Relaxed surfaces of HfTaN (P4/nmm)

Miller indices refer to the conventional cell with roughly a = 3.3 Å, c = 7.7 Å. A slab's termination, or an adsorbate's site, needn't be the most stable one. Unless it was free, the lattice is the bulk crystal's, which may come from another functional.

A (001) slab (4 Hf, 4 N and 4 Ta atoms), relaxed in PBEsol:
12
Lattice="3.2727 0 0 0 3.2727 0 0 0 28.393" pbc="T T F"
N 0.818 0.818 7.453
Hf 2.455 2.455 7.704
Ta 0.818 0.818 9.636
Ta 2.455 2.455 11.009
Hf 0.818 0.818 13.078
N 2.455 2.455 13.137
N 0.818 0.818 15.256
Hf 2.455 2.455 15.315
Ta 0.818 0.818 17.384
Ta 2.455 2.455 18.756
Hf 0.818 0.818 20.689
N 2.455 2.455 20.939

A (110) slab (10 Hf, 10 N and 10 Ta atoms), relaxed in PBEsol:
30
Lattice="4.6283 0 0 0 7.7567 0 0 0 24.2566" pbc="T T F"
Ta 2.314 3.144 7.43
Ta 0 4.613 7.43
N 2.314 1.07 7.53
N 0 6.687 7.53
Hf 0 1.09 7.676
Hf 2.314 6.667 7.676
N 0 1.032 9.845
Ta 0 3.222 9.773
Ta 2.314 4.534 9.773
N 2.314 6.725 9.845
Hf 2.314 1.183 9.876
Hf 0 6.574 9.876
N 2.314 1.036 12.128
Hf 0 1.159 12.128
Ta 2.314 3.211 12.128
Ta 0 4.546 12.128
Hf 2.314 6.597 12.128
N 0 6.721 12.128
N 0 1.032 14.412
Hf 2.314 1.183 14.381
Hf 0 6.574 14.381
N 2.314 6.725 14.412
Ta 0 3.222 14.483
Ta 2.314 4.534 14.483
Hf 0 1.09 16.58
Hf 2.314 6.667 16.58
N 2.314 1.07 16.727
N 0 6.687 16.727
Ta 2.314 3.144 16.827
Ta 0 4.613 16.827

A (210) slab (14 Hf, 14 N and 14 Ta atoms), relaxed in PBEsol:
42
Lattice="7.318 0 0 0 7.7567 0 0 0 24.5134" pbc="T T F"
Ta 0.97 4.697 7.507
Hf 1.257 1.031 7.746
N 1.277 6.673 7.653
Ta 3.189 3.236 8.178
N 3.299 1.057 8.28
Hf 3.303 6.607 8.452
Ta 5.552 4.597 8.782
N 5.443 6.694 9.034
Hf 5.368 1.106 9.089
Ta 0.364 3.179 9.646
N 0.344 1.029 9.698
Hf 0.291 6.593 9.708
Ta 2.538 4.543 10.425
Hf 2.561 1.153 10.5
N 2.558 6.708 10.473
Ta 4.764 3.253 11.092
N 4.766 1.039 11.161
Hf 4.757 6.567 11.255
Hf 6.96 1.164 11.862
Ta 6.953 4.548 11.874
N 6.956 6.716 11.864
N 1.826 1.041 12.649
Ta 1.829 3.208 12.64
Hf 1.821 6.593 12.652
Hf 4.025 1.189 13.258
Ta 4.018 4.504 13.421
N 4.015 6.717 13.353
N 6.223 1.049 14.041
Hf 6.221 6.604 14.014
Ta 6.243 3.214 14.089
Hf 1.173 1.164 14.805
N 1.12 6.728 14.816
Ta 1.1 4.578 14.867
Hf 3.413 6.651 15.424
N 3.339 1.063 15.479
Ta 3.23 3.16 15.731
Hf 5.478 1.15 16.061
N 5.483 6.7 16.234
Ta 5.593 4.52 16.335
Hf 0.207 6.726 16.768
N 0.187 1.084 16.861
Ta 0.493 3.06 17.006

A (111) slab (10 Hf, 10 N and 10 Ta atoms), relaxed in PBEsol:
30
Lattice="4.6283 0 0 2.3142 8.0945 0 0 0 25.6893" pbc="T T F"
Ta 4.628 4.116 7.746
N 4.628 6.079 8.123
Hf 2.314 6.047 8.3
N 2.314 8.069 8.775
Hf 4.628 8.09 8.909
Ta 4.628 1.923 9.345
Ta 2.314 3.431 9.416
Hf 4.628 5.287 10.37
N 2.314 5.423 10.379
N 4.628 7.429 10.978
Hf 2.314 7.548 11.056
Ta 2.314 1.46 11.49
Ta 4.628 2.699 11.929
Hf 2.314 4.645 12.5
N 4.628 4.797 12.543
N 2.314 6.761 13.147
Hf 4.628 6.913 13.19
Ta 4.628 0.764 13.76
Ta 2.314 2.003 14.199
Hf 4.628 4.01 14.634
N 2.314 4.128 14.711
N 4.628 6.135 15.31
Hf 2.314 6.271 15.32
Ta 2.314 0.032 16.273
Ta 4.628 1.541 16.345
Hf 2.314 3.468 16.781
N 4.628 3.489 16.914
Hf 4.628 5.511 17.389
N 2.314 5.479 17.566
Ta 2.314 7.442 17.944
